Relaxed crystal structures

Mg26CrO27 (I4/mmm), relaxed in r2SCAN:
{"group": "I4/mmm", "cell": {"a": 8.885, "c": 12.705}, "sites": [["Mg", "4e", 0, 0, 0.3367], ["Mg", "8h", 0.3326, 0.3326, 0], ["Mg", "8i", 0.3335, 0, 0], ["Mg", "16m", 0.1655, 0.1655, 0.1685], ["Mg", "16n", 0, 0.3334, 0.3337], ["Cr", "2a", 0, 0, 0], ["O", "2b", 0, 0, 0.5], ["O", "4e", 0, 0, 0.1789], ["O", "8h", 0.1659, 0.1659, 0], ["O", "8j", 0.1661, 0.5, 0], ["O", "16m", 0.1681, 0.1681, 0.3351], ["O", "16n", 0, 0.333, 0.1668]]}

AgMg26O27 (I4/mmm), relaxed in r2SCAN:
{"group": "I4/mmm", "cell": {"a": 8.917, "c": 12.741}, "sites": [["Ag", "2a", 0, 0, 0], ["Mg", "4e", 0, 0, 0.3372], ["Mg", "8h", 0.3341, 0.3341, 0], ["Mg", "8i", 0.3347, 0, 0], ["Mg", "16m", 0.1657, 0.1657, 0.169], ["Mg", "16n", 0, 0.3332, 0.3337], ["O", "2b", 0, 0, 0.5], ["O", "4e", 0, 0, 0.1827], ["O", "8h", 0.1726, 0.1726, 0], ["O", "8j", 0.1663, 0.5, 0], ["O", "16m", 0.1679, 0.1679, 0.3351], ["O", "16n", 0, 0.3329, 0.1666]]}

Mg26NiO27 (Fm-3m), relaxed in r2SCAN:
{"group": "Fm-3m", "cell": {"a": 12.581}, "sites": [["Mg", "24e", 0.3338, 0, 0], ["Mg", "32f", 0.3333, 0.3333, 0.3333], ["Mg", "48h", 0, 0.1663, 0.1663], ["Ni", "4a", 0, 0, 0], ["O", "4b", 0.5, 0.5, 0.5], ["O", "24e", 0.1676, 0, 0], ["O", "32f", 0.1666, 0.1666, 0.1666], ["O", "48i", 0.5, 0.1666, 0.1666]]}

Mg26ZnO27 (Fm-3m), relaxed in r2SCAN:
{"group": "Fm-3m", "cell": {"a": 12.595}, "sites": [["Mg", "24e", 0.3338, 0, 0], ["Mg", "32f", 0.3334, 0.3334, 0.3334], ["Mg", "48h", 0, 0.1666, 0.1666], ["Zn", "4a", 0, 0, 0], ["O", "4b", 0.5, 0.5, 0.5], ["O", "24e", 0.1688, 0, 0], ["O", "32f", 0.1666, 0.1666, 0.1666], ["O", "48i", 0.5, 0.1666, 0.1666]]}

Mg26MnO27 (Fm-3m), relaxed in r2SCAN:
{"group": "Fm-3m", "cell": {"a": 12.617}, "sites": [["Mg", "24e", 0.334, 0, 0], ["Mg", "32f", 0.3334, 0.3334, 0.3334], ["Mg", "48h", 0, 0.1671, 0.1671], ["Mn", "4a", 0, 0, 0], ["O", "4b", 0.5, 0.5, 0.5], ["O", "24e", 0.1709, 0, 0], ["O", "32f", 0.1666, 0.1666, 0.1666], ["O", "48i", 0.5, 0.1667, 0.1667]]}

CuMg26O27 (I4/mmm), relaxed in HSE06:
{"group": "I4/mmm", "cell": {"a": 8.936, "c": 12.549}, "sites": [["Cu", "2a", 0, 0, 0], ["Mg", "4e", 0, 0, 0.3327], ["Mg", "8h", 0.3345, 0.3345, 0], ["Mg", "8i", 0.333, 0, 0], ["Mg", "16m", 0.1675, 0.1675, 0.1653], ["Mg", "16n", 0, 0.3331, 0.3332], ["O", "2b", 0, 0, 0.5], ["O", "4e", 0, 0, 0.1608], ["O", "8h", 0.1716, 0.1716, 0], ["O", "8j", 0.1673, 0.5, 0], ["O", "16m", 0.1655, 0.1655, 0.3321], ["O", "16n", 0, 0.3333, 0.1665]]}
